Relaxed surfaces of Bi2Fe4O9 (Pbam)

Miller indices refer to the conventional cell with roughly a = 7.9 Å, b = 8.4 Å, c = 6.0 Å. A slab's termination, or an adsorbate's site, needn't be the most stable one. Unless it was free, the lattice is the bulk crystal's, which may come from another functional.

A (100) slab (8 Bi, 16 Fe and 36 O atoms), relaxed in r2SCAN+U:
60
Lattice="8.4619 0 0 0 12.0719 0 0 0 23.6149" pbc="T T F"
Bi 7.15 6.046 6.04
Bi 7.162 12.07 6.036
O 0.417 0.002 7.187
O 0.4 6.045 7.202
O 6.457 1.431 7.306
O 6.442 4.604 7.298
O 6.401 7.465 7.296
O 6.467 10.642 7.317
O 0.638 3.024 7.401
O 0.626 9.049 7.403
Fe 5.995 3.02 8.107
Fe 5.996 9.053 8.114
Fe 0.198 1.545 8.428
Fe 0.201 4.496 8.435
Fe 0.194 10.529 8.43
Fe 0.209 7.58 8.451
O 4.431 3.01 8.965
O 4.434 9.091 8.977
O 7.449 3.025 9.429
O 7.448 9.043 9.439
O 7.873 0 9.649
O 1.736 1.511 9.605
O 1.743 4.527 9.611
O 1.752 7.546 9.616
O 1.732 10.558 9.612
O 7.875 6.04 9.663
Fe 2.864 3.015 9.832
Fe 2.867 9.06 9.841
Bi 5.725 6.038 10.006
Bi 5.73 12.069 9.992
Bi 1.492 0.003 11.112
Bi 1.497 6.032 11.122
Fe 7.101 3.026 11.273
Fe 7.095 9.054 11.285
O 3.642 0.004 11.456
O 5.984 1.513 11.497
O 5.966 4.523 11.507
O 3.647 6.032 11.463
O 5.968 7.549 11.51
O 5.973 10.565 11.503
O 3.216 3 11.676
O 3.218 9.059 11.686
O 0.207 3.046 12.134
O 0.2 9.048 12.152
Fe 4.444 1.545 12.662
Fe 4.422 4.495 12.681
Fe 4.429 7.584 12.69
Fe 4.429 10.535 12.679
Fe 1.766 3.014 13.004
Fe 1.765 9.057 13.01
O 4.844 3.014 13.715
O 4.875 9.063 13.711
O 2.145 1.428 13.835
O 2.229 4.616 13.782
O 2.237 7.476 13.818
O 2.217 10.64 13.818
O 4.629 0.015 13.913
O 4.647 6.037 13.928
Bi 2.918 0.011 15.079
Bi 2.929 6.029 15.078

A (100) slab with H2O added as an adsorbate (8 Bi, 16 Fe, 2 H and 37 O atoms), relaxed in r2SCAN+U with the first 18 atoms held:
63
Lattice="8.4619 0 0 0 12.0719 0 0 0 23.6149" pbc="T T F"
Bi 7.15 6.046 6.04
Bi 7.162 12.07 6.036
O 0.417 0.002 7.187
O 0.4 6.045 7.202
O 6.457 1.431 7.306
O 6.442 4.604 7.298
O 6.401 7.465 7.296
O 6.467 10.642 7.317
O 0.638 3.024 7.401
O 0.626 9.049 7.403
Fe 5.995 3.02 8.107
Fe 5.996 9.053 8.114
Fe 0.198 1.545 8.428
Fe 0.201 4.496 8.435
Fe 0.194 10.529 8.43
Fe 0.209 7.58 8.451
O 4.431 3.01 8.965
O 4.434 9.091 8.977
O 7.449 3.014 9.426
O 7.446 9.036 9.443
O 1.739 1.508 9.607
O 1.729 4.524 9.616
O 1.755 7.555 9.625
O 1.728 10.566 9.606
O 7.871 0.008 9.655
O 7.876 6.049 9.66
Fe 2.859 3.022 9.821
Fe 2.868 9.074 9.845
Bi 5.729 6.058 9.988
Bi 5.723 12.06 9.986
Bi 1.477 0.003 11.112
Bi 1.496 6.044 11.133
Fe 7.089 2.983 11.264
Fe 7.091 9.019 11.293
O 3.649 5.992 11.429
O 5.929 1.508 11.499
O 6.001 4.517 11.482
O 5.925 7.541 11.514
O 6 10.561 11.496
O 3.635 12.065 11.454
O 3.216 3.038 11.667
O 3.223 9.12 11.685
O 0.19 2.891 12.128
O 0.201 8.965 12.156
Fe 4.448 4.498 12.593
Fe 4.377 1.507 12.666
Fe 4.374 7.558 12.742
Fe 4.466 10.507 12.663
Fe 1.749 3.009 12.988
Fe 1.771 9.042 13.012
O 2.295 1.414 13.742
O 4.824 3.016 13.708
O 2.389 7.431 13.673
O 4.907 9.05 13.71
O 2.048 4.614 13.801
O 4.63 5.949 13.914
O 2.123 10.606 13.904
O 4.632 12.043 13.915
H 4.377 3.376 15.035
Bi 2.913 5.931 15.097
Bi 2.916 12.065 15.082
O 4.007 3.739 15.949
H 4.803 3.937 16.453

A (100) slab with H2O added as an adsorbate (8 Bi, 16 Fe, 2 H and 37 O atoms), relaxed in r2SCAN+U with the first 18 atoms held:
63
Lattice="8.4619 0 0 0 12.0719 0 0 0 23.6149" pbc="T T F"
Bi 7.15 6.046 6.04
Bi 7.162 12.07 6.036
O 0.417 0.002 7.187
O 0.4 6.045 7.202
O 6.457 1.431 7.306
O 6.442 4.604 7.298
O 6.401 7.465 7.296
O 6.467 10.642 7.317
O 0.638 3.024 7.401
O 0.626 9.049 7.403
Fe 5.995 3.02 8.107
Fe 5.996 9.053 8.114
Fe 0.198 1.545 8.428
Fe 0.201 4.496 8.435
Fe 0.194 10.529 8.43
Fe 0.209 7.58 8.451
O 4.431 3.01 8.965
O 4.434 9.091 8.977
O 7.446 3.011 9.43
O 7.442 9.041 9.447
O 1.732 1.506 9.611
O 1.718 4.515 9.633
O 1.748 7.561 9.629
O 1.732 10.569 9.599
O 7.877 0.005 9.662
O 7.876 6.049 9.66
Fe 2.856 3.02 9.813
Fe 2.87 9.072 9.843
Bi 5.72 6.077 9.986
Bi 5.731 12.049 9.984
Bi 1.466 12.061 11.106
Bi 1.479 6.056 11.151
Fe 7.072 3.005 11.265
Fe 7.081 9.022 11.303
O 3.633 0.003 11.442
O 3.643 5.989 11.382
O 5.929 1.512 11.497
O 5.957 4.515 11.473
O 5.915 7.544 11.519
O 5.993 10.57 11.504
O 3.24 2.987 11.658
O 3.239 9.142 11.67
O 0.168 2.951 12.144
O 0.196 8.988 12.159
Fe 4.359 1.469 12.615
Fe 4.381 4.557 12.564
Fe 4.452 10.502 12.682
Fe 4.359 7.567 12.772
Fe 1.752 2.996 12.959
Fe 1.783 9.026 12.996
O 2.224 4.631 13.64
O 2.43 7.415 13.59
O 2.31 1.428 13.744
O 4.899 3.018 13.694
O 4.936 9.06 13.718
O 2.218 10.608 13.849
O 4.664 5.955 13.903
O 4.648 12.07 13.911
H 4.565 3.214 14.617
Bi 2.973 5.825 15.145
Bi 2.931 12.067 15.077
O 3.781 3.874 15.91
H 4.404 4.007 16.631

A (100) slab with H2O added as an adsorbate (8 Bi, 16 Fe, 2 H and 37 O atoms), relaxed in r2SCAN+U with the first 18 atoms held:
63
Lattice="8.4619 0 0 0 12.0719 0 0 0 23.6149" pbc="T T F"
Bi 7.15 6.046 6.04
Bi 7.162 12.07 6.036
O 0.417 0.002 7.187
O 0.4 6.045 7.202
O 6.457 1.431 7.306
O 6.442 4.604 7.298
O 6.401 7.465 7.296
O 6.467 10.642 7.317
O 0.638 3.024 7.401
O 0.626 9.049 7.403
Fe 5.995 3.02 8.107
Fe 5.996 9.053 8.114
Fe 0.198 1.545 8.428
Fe 0.201 4.496 8.435
Fe 0.194 10.529 8.43
Fe 0.209 7.58 8.451
O 4.431 3.01 8.965
O 4.434 9.091 8.977
O 7.449 3.029 9.428
O 7.446 9.049 9.445
O 1.727 1.514 9.611
O 1.743 4.53 9.611
O 1.751 7.544 9.612
O 1.735 10.556 9.619
O 7.876 6.038 9.662
O 7.873 12.066 9.653
Fe 2.86 3.013 9.821
Fe 2.869 9.056 9.844
Bi 5.73 6.052 9.998
Bi 5.722 12.051 9.988
Bi 1.496 6.036 11.119
Bi 1.485 12.069 11.123
Fe 7.089 3.037 11.266
Fe 7.091 9.082 11.294
O 3.642 0.033 11.433
O 5.983 1.517 11.484
O 5.946 4.528 11.502
O 3.646 6.041 11.459
O 5.991 7.55 11.51
O 5.938 10.57 11.515
O 3.217 3.008 11.666
O 3.228 9.003 11.682
O 0.187 3.085 12.139
O 0.201 9.123 12.159
Fe 4.432 1.533 12.611
Fe 4.395 4.523 12.665
Fe 4.456 7.6 12.685
Fe 4.385 10.548 12.731
Fe 1.755 3.023 12.987
Fe 1.776 9.067 13.005
O 4.844 3.02 13.7
O 2.273 4.621 13.749
O 4.906 9.062 13.718
O 2.384 10.664 13.7
O 2.131 1.422 13.781
O 4.645 0.07 13.921
O 4.638 6.05 13.927
O 2.185 7.497 13.862
Bi 2.928 0.082 15.101
H 4.405 2.645 15.067
Bi 2.917 6.035 15.081
O 4.058 2.29 15.976
H 4.866 2.131 16.474

A (100) slab with H2O added as an adsorbate (8 Bi, 16 Fe, 2 H and 37 O atoms), relaxed in r2SCAN+U with the first 18 atoms held:
63
Lattice="8.4619 0 0 0 12.0719 0 0 0 23.6149" pbc="T T F"
Bi 7.15 6.046 6.04
Bi 7.162 12.07 6.036
O 0.417 0.002 7.187
O 0.4 6.045 7.202
O 6.457 1.431 7.306
O 6.442 4.604 7.298
O 6.401 7.465 7.296
O 6.467 10.642 7.317
O 0.638 3.024 7.401
O 0.626 9.049 7.403
Fe 5.995 3.02 8.107
Fe 5.996 9.053 8.114
Fe 0.198 1.545 8.428
Fe 0.201 4.496 8.435
Fe 0.194 10.529 8.43
Fe 0.209 7.58 8.451
O 4.431 3.01 8.965
O 4.434 9.091 8.977
O 7.444 3.009 9.429
O 7.442 9.038 9.444
O 1.734 1.504 9.609
O 1.713 4.511 9.637
O 1.75 7.562 9.63
O 1.729 10.57 9.597
O 7.874 0.007 9.662
O 7.875 6.05 9.658
Fe 2.855 3.02 9.814
Fe 2.868 9.075 9.842
Bi 5.725 6.069 9.98
Bi 5.727 12.046 9.981
Bi 1.457 12.063 11.105
Bi 1.484 6.06 11.158
Fe 7.071 2.985 11.264
Fe 7.083 9.009 11.298
O 3.645 5.974 11.379
O 3.629 12.062 11.442
O 5.912 1.507 11.495
O 5.975 4.51 11.476
O 5.907 7.537 11.515
O 6.005 10.563 11.5
O 3.239 2.994 11.66
O 3.235 9.155 11.672
O 0.166 2.864 12.137
O 0.199 8.968 12.147
Fe 4.343 1.455 12.621
Fe 4.395 4.544 12.55
Fe 4.47 10.49 12.669
Fe 4.348 7.554 12.77
Fe 1.744 2.984 12.958
Fe 1.778 9.031 12.998
O 2.143 4.628 13.644
O 2.416 7.402 13.56
O 2.34 1.415 13.728
O 4.894 3.009 13.694
O 4.919 9.047 13.719
O 4.639 5.935 13.897
O 2.143 10.597 13.899
O 4.635 12.041 13.909
H 4.548 3.203 14.611
Bi 2.937 5.816 15.128
Bi 2.921 12.053 15.084
O 3.732 3.857 15.894
H 4.342 3.994 16.626

A (100) slab with NH3 added as an adsorbate (8 Bi, 16 Fe, 3 H, 1 N and 36 O atoms), relaxed in r2SCAN+U with the first 18 atoms held:
64
Lattice="8.4619 0 0 0 12.0719 0 0 0 23.6149" pbc="T T F"
Bi 7.15 6.046 6.04
Bi 7.162 12.07 6.036
O 0.417 0.002 7.187
O 0.4 6.045 7.202
O 6.457 1.431 7.306
O 6.442 4.604 7.298
O 6.401 7.465 7.296
O 6.467 10.642 7.317
O 0.638 3.024 7.401
O 0.626 9.049 7.403
Fe 5.995 3.02 8.107
Fe 5.996 9.053 8.114
Fe 0.198 1.545 8.428
Fe 0.201 4.496 8.435
Fe 0.194 10.529 8.43
Fe 0.209 7.58 8.451
O 4.431 3.01 8.965
O 4.434 9.091 8.977
O 7.448 3.018 9.436
O 7.448 9.05 9.445
O 1.744 1.52 9.606
O 1.744 4.531 9.6
O 1.754 7.544 9.606
O 1.74 10.553 9.609
O 7.874 0 9.662
O 7.89 6.04 9.656
Fe 2.869 3.024 9.834
Fe 2.872 9.056 9.844
Bi 5.753 6.037 9.986
Bi 5.692 12.067 10.041
Bi 1.492 0.003 11.101
Bi 1.524 6.034 11.105
Fe 7.083 2.98 11.279
Fe 7.082 9.088 11.288
O 3.661 6.034 11.447
O 3.646 -0.001 11.452
O 5.933 1.506 11.543
O 6.013 4.53 11.497
O 6.006 7.541 11.5
O 5.936 10.567 11.552
O 3.207 3.113 11.675
O 3.209 8.963 11.685
O 0.168 2.87 12.18
O 0.167 9.185 12.191
Fe 4.47 4.494 12.649
Fe 4.468 7.575 12.659
Fe 4.387 1.519 12.762
Fe 4.387 10.55 12.771
Fe 1.757 3.058 12.976
Fe 1.757 9.01 12.985
O 2.338 1.448 13.685
O 4.866 3.043 13.718
O 4.877 9.026 13.722
O 2.343 10.616 13.701
O 2.041 4.598 13.906
O 4.575 6.031 13.897
O 2.059 7.472 13.913
O 4.6 0.001 14.004
H 8.287 0.788 14.264
H 8.267 11.241 14.335
N -0.001 0.002 14.887
Bi 2.738 0.003 15.078
Bi 2.879 6.027 15.092
H 7.736 0.041 15.595

A (100) slab with NH3 added as an adsorbate (8 Bi, 16 Fe, 3 H, 1 N and 36 O atoms), relaxed in r2SCAN+U with the first 18 atoms held:
64
Lattice="8.4619 0 0 0 12.0719 0 0 0 23.6149" pbc="T T F"
Bi 7.15 6.046 6.04
Bi 7.162 12.07 6.036
O 0.417 0.002 7.187
O 0.4 6.045 7.202
O 6.457 1.431 7.306
O 6.442 4.604 7.298
O 6.401 7.465 7.296
O 6.467 10.642 7.317
O 0.638 3.024 7.401
O 0.626 9.049 7.403
Fe 5.995 3.02 8.107
Fe 5.996 9.053 8.114
Fe 0.198 1.545 8.428
Fe 0.201 4.496 8.435
Fe 0.194 10.529 8.43
Fe 0.209 7.58 8.451
O 4.431 3.01 8.965
O 4.434 9.091 8.977
O 7.447 3.027 9.429
O 7.449 9.051 9.439
O 1.738 1.499 9.596
O 1.743 4.524 9.625
O 1.744 7.554 9.617
O 1.733 10.557 9.616
O 7.873 6.034 9.661
O 7.875 12.068 9.652
Fe 2.862 3.006 9.822
Fe 2.867 9.056 9.845
Bi 5.733 0 9.982
Bi 5.717 6.033 9.997
Bi 1.486 0.002 11.109
Bi 1.494 6.034 11.134
Fe 7.083 3.054 11.273
Fe 7.097 9.067 11.282
O 3.648 6.087 11.438
O 5.999 1.512 11.489
O 5.919 4.529 11.508
O 5.982 7.554 11.502
O 5.962 10.57 11.504
O 3.638 12.067 11.458
O 3.223 2.935 11.658
O 3.212 9.05 11.697
O 0.19 3.099 12.13
O 0.193 9.085 12.163
Fe 4.466 1.558 12.644
Fe 4.364 4.508 12.716
Fe 4.44 7.576 12.652
Fe 4.412 10.551 12.67
Fe 1.763 3.023 12.972
Fe 1.756 9.061 13.025
O 2.357 4.655 13.597
O 4.852 3.015 13.716
O 4.88 9.071 13.702
O 2.229 10.646 13.83
O 4.614 0.031 13.909
O 2.068 1.462 13.88
O 4.636 6.077 13.938
O 2.166 7.502 13.889
Bi 2.902 0.048 15.075
Bi 2.918 6.05 15.114
H 4.565 8.55 15.32
N 4.333 8.021 16.187
H 5.207 7.696 16.582
H 3.908 8.649 16.859

A (100) slab with NH3 added as an adsorbate (8 Bi, 16 Fe, 3 H, 1 N and 36 O atoms), relaxed in r2SCAN+U with the first 18 atoms held:
64
Lattice="8.4619 0 0 0 12.0719 0 0 0 23.6149" pbc="T T F"
Bi 7.15 6.046 6.04
Bi 7.162 12.07 6.036
O 0.417 0.002 7.187
O 0.4 6.045 7.202
O 6.457 1.431 7.306
O 6.442 4.604 7.298
O 6.401 7.465 7.296
O 6.467 10.642 7.317
O 0.638 3.024 7.401
O 0.626 9.049 7.403
Fe 5.995 3.02 8.107
Fe 5.996 9.053 8.114
Fe 0.198 1.545 8.428
Fe 0.201 4.496 8.435
Fe 0.194 10.529 8.43
Fe 0.209 7.58 8.451
O 4.431 3.01 8.965
O 4.434 9.091 8.977
O 7.447 3.031 9.429
O 7.45 9.054 9.438
O 1.735 1.499 9.594
O 1.746 4.522 9.623
O 1.744 7.554 9.613
O 1.735 10.555 9.616
O 7.878 6.032 9.661
O 7.875 12.066 9.653
Fe 2.862 3.002 9.824
Fe 2.868 9.052 9.848
Bi 5.729 -0.001 9.986
Bi 5.724 6.034 9.995
Bi 1.499 6.03 11.131
Bi 1.486 12.07 11.109
Fe 7.085 3.06 11.273
Fe 7.101 9.085 11.282
O 3.654 6.096 11.43
O 3.639 0.003 11.457
O 6.008 1.515 11.489
O 5.916 4.531 11.506
O 6.008 7.554 11.501
O 5.946 10.57 11.505
O 3.217 2.93 11.66
O 3.21 9.027 11.7
O 0.193 3.116 12.13
O 0.2 9.141 12.157
Fe 4.475 1.57 12.638
Fe 4.464 7.587 12.634
Fe 4.358 4.524 12.718
Fe 4.392 10.561 12.685
Fe 1.762 3.03 12.979
Fe 1.756 9.058 13.033
O 2.352 4.676 13.576
O 4.849 3.029 13.712
O 4.878 9.072 13.702
O 2.29 10.665 13.778
O 4.618 0.059 13.913
O 2.037 1.483 13.924
O 4.619 6.103 13.925
O 2.066 7.521 13.963
Bi 2.903 0.058 15.075
Bi 2.905 6.062 15.116
H 4.581 8.526 15.316
N 4.343 7.997 16.183
H 5.215 7.65 16.564
H 3.941 8.631 16.862
